Relaxed structures from a DFT study of InMe3 adsorbed on Si(100)-(2×1), with one NH2 and one H on each dimer, and every NH2 on the same side of the row

They can include metastable forms and reference structures, such as a clean host or a free molecule. Learned potentials proposed many of the starting structures, and made any amorphous part.

A slab (C3H37InN4Si56), relaxed in r2SCAN+rVV10 with the first 32 atoms held:
101
Lattice="10.8715 0 0 0 10.8715 0 0 0 32" pbc="T T F"
H 0.806 0.806 5.006
H 6.239 0.804 5
H 1.912 1.912 5.006
H 7.35 1.914 5
H 3.524 3.524 5.006
H 8.957 3.522 5
H 4.63 4.63 5.006
H 10.068 4.632 5
H 0.804 6.239 5
H 6.242 6.242 5.006
H 7.348 7.348 5.006
H 1.914 7.35 5
H 3.522 8.957 5
H 8.959 8.959 5.006
H 4.632 10.068 5
H 10.066 10.066 5.006
Si 0 0 5.928
Si 5.436 0 5.928
Si 2.718 2.718 5.928
Si 8.154 2.718 5.928
Si 0 5.436 5.928
Si 5.436 5.436 5.928
Si 2.718 8.154 5.928
Si 8.154 8.154 5.928
Si 4.077 1.359 7.287
Si 9.513 1.359 7.287
Si 1.359 4.077 7.287
Si 6.795 4.077 7.287
Si 4.077 6.795 7.287
Si 9.513 6.795 7.287
Si 1.359 9.513 7.287
Si 6.795 9.513 7.287
Si 8.132 0.026 8.644
Si 5.463 2.7 8.644
Si 10.845 2.74 8.643
Si 8.167 5.414 8.645
Si 2.699 5.46 8.644
Si 0.028 8.135 8.643
Si 5.412 8.175 8.648
Si 2.742 10.839 8.64
Si 1.352 1.343 9.905
Si 4.089 4.088 9.921
Si 6.785 6.791 9.932
Si 9.519 9.519 9.916
Si 6.796 1.362 10.085
Si 9.5 4.074 10.079
Si 1.371 6.804 10.08
Si 4.075 9.509 10.089
Si 0 0.002 11.25
Si 2.736 2.689 11.194
Si 8.166 8.15 11.221
Si 5.424 5.445 11.279
Si 0.002 5.437 11.449
Si 8.151 2.715 11.497
Si 2.729 8.149 11.506
Si 5.444 10.866 11.478
Si 1.444 3.985 12.637
Si 4.007 1.43 12.716
Si 9.457 6.869 12.706
Si 6.897 9.445 12.705
Si 1.286 9.586 12.737
Si 9.597 1.296 12.752
Si 6.718 4.149 12.754
Si 4.167 6.748 12.803
Si 2.217 0.513 13.941
Si 3.18 4.917 13.921
Si 7.683 5.942 13.94
Si 10.36 8.659 13.943
Si 0.54 2.248 13.952
Si 4.907 3.221 13.96
Si 6.013 7.687 14.002
Si 8.661 10.384 13.98
H 2.594 0.157 15.345
H 8.114 5.572 15.323
H 10.741 8.259 15.336
H 5.25 2.815 15.356
N 2.478 5.277 15.533
H 1.842 6.07 15.451
N 0.312 2.819 15.593
N 5.843 8.248 15.636
N 8.305 10.85 15.611
H 10.441 3.495 15.733
H 7.941 0.908 15.77
H 1.891 4.483 15.814
H 5.22 9.034 15.78
H 5.833 5.246 16.235
H 7.794 10.178 16.17
H 0.233 2.108 16.31
H 5.639 7.547 16.34
H 2.925 8.29 16.288
C 5.582 5.294 17.298
C 2.959 8.033 17.352
In 3.503 5.92 17.598
H 5.721 4.293 17.709
H 6.304 5.956 17.782
H 1.974 8.234 17.777
H 3.672 8.706 17.833
H 2.363 3.587 18.523
H 1.163 4.886 18.641
C 2.214 4.634 18.796
H 2.426 4.734 19.862

A slab (C3H37InN4Si56), relaxed in r2SCAN+rVV10 with the first 32 atoms held:
101
Lattice="10.8715 0 0 0 10.8715 0 0 0 32" pbc="T T F"
H 0.806 0.806 5.006
H 6.239 0.804 5
H 1.912 1.912 5.006
H 7.35 1.914 5
H 3.524 3.524 5.006
H 8.957 3.522 5
H 4.63 4.63 5.006
H 10.068 4.632 5
H 0.804 6.239 5
H 6.242 6.242 5.006
H 7.348 7.348 5.006
H 1.914 7.35 5
H 3.522 8.957 5
H 8.959 8.959 5.006
H 4.632 10.068 5
H 10.066 10.066 5.006
Si 0 0 5.928
Si 5.436 0 5.928
Si 2.718 2.718 5.928
Si 8.154 2.718 5.928
Si 0 5.436 5.928
Si 5.436 5.436 5.928
Si 2.718 8.154 5.928
Si 8.154 8.154 5.928
Si 4.077 1.359 7.287
Si 9.513 1.359 7.287
Si 1.359 4.077 7.287
Si 6.795 4.077 7.287
Si 4.077 6.795 7.287
Si 9.513 6.795 7.287
Si 1.359 9.513 7.287
Si 6.795 9.513 7.287
Si 8.13 0.022 8.648
Si 5.459 2.686 8.639
Si 10.849 2.744 8.644
Si 8.181 5.418 8.644
Si 2.691 5.459 8.643
Si 0.013 8.133 8.645
Si 5.417 8.179 8.643
Si 2.745 10.853 8.642
Si 1.365 1.365 9.916
Si 4.07 4.061 9.905
Si 6.806 6.806 9.921
Si 9.502 9.509 9.933
Si 6.793 1.356 10.089
Si 9.514 4.08 10.085
Si 1.345 6.792 10.079
Si 4.088 9.523 10.08
Si 2.717 2.721 11.25
Si 5.454 5.407 11.193
Si 0.012 10.869 11.221
Si 8.141 8.164 11.279
Si 2.719 8.156 11.449
Si 8.161 2.713 11.478
Si 10.868 5.433 11.498
Si 5.446 10.867 11.505
Si 4.161 6.703 12.636
Si 9.615 1.292 12.704
Si 4.004 1.433 12.737
Si 6.725 4.149 12.716
Si 1.302 9.587 12.706
Si 1.443 4.014 12.751
Si 9.435 6.868 12.755
Si 6.884 9.467 12.803
Si 2.206 0.505 13.943
Si 4.934 3.232 13.941
Si 5.896 7.636 13.921
Si 10.399 8.662 13.941
Si 0.508 2.23 13.98
Si 3.257 4.966 13.952
Si 7.624 5.94 13.96
Si 8.73 10.408 14.002
H 2.587 0.106 15.335
H 5.312 2.875 15.345
H 10.829 8.291 15.325
H 7.967 5.535 15.357
H 4.544 8.782 15.442
N 5.188 7.996 15.531
N 8.558 0.104 15.633
N 0.155 2.695 15.612
N 3.029 5.537 15.593
H 2.286 6.213 15.732
H 7.941 0.895 15.77
H 10.653 3.621 15.769
H 4.609 7.198 15.816
H 5.631 0.149 16.237
H 10.519 2.019 16.17
H 8.537 7.982 16.241
H 2.946 4.824 16.308
H 8.345 10.28 16.339
C 8.282 8.039 17.302
C 5.652 10.78 17.305
In 6.203 8.673 17.589
H 4.66 0.108 17.714
H 8.413 7.04 17.721
H 6.354 0.593 17.785
H 9.006 8.7 17.785
H 5.062 6.355 18.551
H 3.86 7.655 18.641
C 4.911 7.407 18.805
H 5.119 7.526 19.869

A slab (C3H37InN4Si56), relaxed in r2SCAN+rVV10 with the first 32 atoms held:
101
Lattice="10.8715 0 0 0 10.8715 0 0 0 32" pbc="T T F"
H 0.806 0.806 5.006
H 6.239 0.804 5
H 1.912 1.912 5.006
H 7.35 1.914 5
H 3.524 3.524 5.006
H 8.957 3.522 5
H 4.63 4.63 5.006
H 10.068 4.632 5
H 0.804 6.239 5
H 6.242 6.242 5.006
H 7.348 7.348 5.006
H 1.914 7.35 5
H 3.522 8.957 5
H 8.959 8.959 5.006
H 4.632 10.068 5
H 10.066 10.066 5.006
Si 0 0 5.928
Si 5.436 0 5.928
Si 2.718 2.718 5.928
Si 8.154 2.718 5.928
Si 0 5.436 5.928
Si 5.436 5.436 5.928
Si 2.718 8.154 5.928
Si 8.154 8.154 5.928
Si 4.077 1.359 7.287
Si 9.513 1.359 7.287
Si 1.359 4.077 7.287
Si 6.795 4.077 7.287
Si 4.077 6.795 7.287
Si 9.513 6.795 7.287
Si 1.359 9.513 7.287
Si 6.795 9.513 7.287
Si 8.131 0.026 8.644
Si 5.463 2.7 8.644
Si 10.845 2.741 8.643
Si 8.166 5.415 8.645
Si 2.699 5.461 8.643
Si 0.027 8.135 8.643
Si 5.412 8.175 8.648
Si 2.742 10.839 8.64
Si 1.352 1.343 9.905
Si 4.089 4.088 9.921
Si 6.784 6.791 9.932
Si 9.518 9.519 9.916
Si 6.796 1.363 10.085
Si 9.499 4.074 10.079
Si 1.37 6.804 10.08
Si 4.075 9.509 10.088
Si -0.001 0.003 11.25
Si 2.736 2.689 11.193
Si 8.166 8.151 11.221
Si 5.424 5.445 11.279
Si 0.002 5.438 11.449
Si 8.15 2.715 11.498
Si 2.729 8.149 11.505
Si 5.444 10.866 11.478
Si 1.443 3.985 12.637
Si 4.007 1.431 12.716
Si 9.456 6.869 12.706
Si 6.897 9.445 12.705
Si 1.286 9.587 12.737
Si 9.597 1.296 12.752
Si 6.718 4.15 12.755
Si 4.167 6.749 12.802
Si 2.217 0.514 13.941
Si 3.179 4.917 13.921
Si 7.682 5.944 13.941
Si 10.36 8.658 13.943
Si 0.54 2.248 13.952
Si 4.906 3.221 13.96
Si 6.011 7.689 14.003
Si 8.661 10.384 13.98
H 2.595 0.157 15.345
H 8.114 5.573 15.324
H 10.742 8.259 15.335
H 5.249 2.815 15.356
H 1.838 6.07 15.449
N 2.474 5.278 15.532
N 0.312 2.82 15.593
N 5.835 8.254 15.634
N 8.309 10.849 15.612
H 10.439 3.493 15.732
H 7.937 0.903 15.771
H 1.888 4.484 15.813
H 5.219 9.046 15.773
H 5.826 5.254 16.228
H 7.801 10.173 16.171
H 0.235 2.109 16.311
H 5.623 7.557 16.339
H 2.914 8.291 16.288
C 5.579 5.305 17.292
C 2.945 8.034 17.351
In 3.498 5.923 17.597
H 5.723 4.305 17.705
H 6.302 5.97 17.77
H 1.958 8.228 17.773
H 3.653 8.71 17.836
H 2.374 3.582 18.516
H 1.166 4.873 18.642
C 2.219 4.627 18.794
H 2.433 4.724 19.859

A slab (C3H37InN4Si56), relaxed in r2SCAN+rVV10 with the first 32 atoms held:
101
Lattice="10.8715 0 0 0 10.8715 0 0 0 32" pbc="T T F"
H 0.806 0.806 5.006
H 6.239 0.804 5
H 1.912 1.912 5.006
H 7.35 1.914 5
H 3.524 3.524 5.006
H 8.957 3.522 5
H 4.63 4.63 5.006
H 10.068 4.632 5
H 0.804 6.239 5
H 6.242 6.242 5.006
H 7.348 7.348 5.006
H 1.914 7.35 5
H 3.522 8.957 5
H 8.959 8.959 5.006
H 4.632 10.068 5
H 10.066 10.066 5.006
Si 0 0 5.928
Si 5.436 0 5.928
Si 2.718 2.718 5.928
Si 8.154 2.718 5.928
Si 0 5.436 5.928
Si 5.436 5.436 5.928
Si 2.718 8.154 5.928
Si 8.154 8.154 5.928
Si 4.077 1.359 7.287
Si 9.513 1.359 7.287
Si 1.359 4.077 7.287
Si 6.795 4.077 7.287
Si 4.077 6.795 7.287
Si 9.513 6.795 7.287
Si 1.359 9.513 7.287
Si 6.795 9.513 7.287
Si 8.13 0.027 8.644
Si 5.464 2.697 8.643
Si 10.846 2.741 8.642
Si 8.168 5.415 8.646
Si 2.699 5.461 8.644
Si 0.025 8.137 8.644
Si 5.412 8.175 8.647
Si 2.741 10.84 8.641
Si 1.353 1.346 9.907
Si 4.09 4.085 9.918
Si 6.785 6.792 9.931
Si 9.514 9.521 9.919
Si 6.796 1.36 10.087
Si 9.504 4.075 10.079
Si 1.369 6.806 10.079
Si 4.075 9.507 10.088
Si 10.869 0.005 11.249
Si 2.737 2.692 11.196
Si 8.16 8.154 11.226
Si 5.429 5.439 11.272
Si 8.155 2.715 11.495
Si 0.004 5.439 11.451
Si 2.727 8.148 11.506
Si 5.442 10.86 11.48
Si 1.446 3.987 12.643
Si 4.007 1.427 12.714
Si 9.455 6.872 12.703
Si 6.888 9.44 12.719
Si 1.284 9.592 12.735
Si 9.595 1.295 12.754
Si 6.726 4.149 12.75
Si 4.165 6.733 12.791
Si 2.212 0.521 13.943
Si 4.921 3.211 13.949
Si 3.19 4.904 13.932
Si 7.685 5.945 13.941
Si 10.36 8.659 13.941
Si 0.53 2.258 13.957
Si 5.991 7.675 14.006
Si 8.66 10.382 13.984
H 2.592 0.147 15.342
H 5.272 2.798 15.341
H 8.135 5.573 15.316
H 10.741 8.262 15.334
N 0.266 2.869 15.577
N 2.55 5.243 15.571
N 5.752 8.213 15.639
N 8.315 10.848 15.617
H 10.283 3.391 15.727
H 1.738 4.637 15.735
H 2.233 6.203 15.682
H 7.927 0.896 15.778
H 5.171 9.027 15.788
H 5.869 5.307 16.117
H 7.839 10.167 16.195
H 0.386 2.213 16.34
H 5.567 7.517 16.35
H 2.975 2.258 16.832
C 5.757 5.113 17.187
H 6.34 4.215 17.404
In 3.649 4.788 17.678
H 6.207 5.943 17.737
C 3.002 2.707 17.828
H 2.813 7.364 18.246
H 2.011 2.619 18.277
H 3.701 2.126 18.433
H 1.49 6.25 18.623
C 2.571 6.394 18.688
H 2.835 6.442 19.746

A slab (C3H37InN4Si56), relaxed in r2SCAN+rVV10 with the first 32 atoms held:
101
Lattice="10.8715 0 0 0 10.8715 0 0 0 32" pbc="T T F"
H 0.806 0.806 5.006
H 6.239 0.804 5
H 1.912 1.912 5.006
H 7.35 1.914 5
H 3.524 3.524 5.006
H 8.957 3.522 5
H 4.63 4.63 5.006
H 10.068 4.632 5
H 0.804 6.239 5
H 6.242 6.242 5.006
H 7.348 7.348 5.006
H 1.914 7.35 5
H 3.522 8.957 5
H 8.959 8.959 5.006
H 4.632 10.068 5
H 10.066 10.066 5.006
Si 0 0 5.928
Si 5.436 0 5.928
Si 2.718 2.718 5.928
Si 8.154 2.718 5.928
Si 0 5.436 5.928
Si 5.436 5.436 5.928
Si 2.718 8.154 5.928
Si 8.154 8.154 5.928
Si 4.077 1.359 7.287
Si 9.513 1.359 7.287
Si 1.359 4.077 7.287
Si 6.795 4.077 7.287
Si 4.077 6.795 7.287
Si 9.513 6.795 7.287
Si 1.359 9.513 7.287
Si 6.795 9.513 7.287
Si 8.13 0.023 8.644
Si 5.458 2.693 8.642
Si 10.849 2.741 8.644
Si 8.179 5.414 8.645
Si 2.695 5.458 8.641
Si 0.017 8.133 8.644
Si 5.415 8.178 8.644
Si 2.74 10.852 8.645
Si 1.359 1.363 9.924
Si 4.072 4.07 9.916
Si 6.801 6.8 9.922
Si 9.509 9.515 9.926
Si 6.795 1.359 10.08
Si 9.513 4.074 10.083
Si 1.354 6.791 10.074
Si 4.082 9.518 10.08
Si 0.003 -0.001 11.24
Si 2.718 2.72 11.248
Si 5.445 5.422 11.222
Si 8.149 8.162 11.255
Si 5.445 0.001 11.486
Si 8.165 2.703 11.482
Si 0.012 5.42 11.482
Si 2.717 8.15 11.46
Si 9.606 1.292 12.739
Si 4.007 1.428 12.727
Si 6.724 4.131 12.72
Si 4.15 6.716 12.684
Si 9.458 6.862 12.717
Si 1.302 9.582 12.714
Si 1.448 4.01 12.753
Si 6.879 9.464 12.758
Si 2.219 0.494 13.94
Si 4.925 3.225 13.941
Si 7.605 5.987 13.862
Si 5.876 7.693 13.94
Si 10.383 8.654 13.925
Si 0.53 2.218 13.984
Si 3.251 4.961 13.973
Si 8.701 10.376 13.99
H 2.592 0.115 15.337
H 5.295 2.854 15.342
H 7.964 5.623 15.29
H 10.757 8.294 15.328
N 5.266 8.127 15.495
N 0.23 2.658 15.636
N 3.007 5.488 15.62
H 2.35 6.25 15.747
N 8.51 10.799 15.662
H 10.724 3.578 15.82
H 7.934 0.712 15.938
H 8.046 2.885 16.005
H 10.838 5.775 15.995
H 4.729 7.421 15.986
H 5.838 8.654 16.138
H 10.599 1.975 16.189
H 2.757 4.757 16.275
H 8.467 10.064 16.354
C 7.937 3.116 17.068
C 10.593 5.763 17.061
In 8.496 5.206 17.343
H 6.904 2.937 17.365
H 10.779 6.761 17.457
H 8.595 2.456 17.637
H 0.388 5.056 17.56
H 6.106 6.422 17.972
H 7.389 7.651 17.954
C 7.137 6.633 18.255
H 7.215 6.575 19.343

The free adsorbate (C3H9In), relaxed in r2SCAN+rVV10:
13
C3H9In
In -0.015 -0.008 0.005
C -1.402 -1.352 0.99
H -1.251 -2.381 0.665
H -2.437 -1.066 0.805
H -1.23 -1.316 2.069
C 1.986 -0.679 -0.499
H 2.059 -0.82 -1.58
H 2.231 -1.622 -0.013
H 2.726 0.071 -0.216
C -0.599 2.022 -0.486
H -0.527 2.179 -1.563
H -1.618 2.24 -0.169
H 0.077 2.733 -0.007
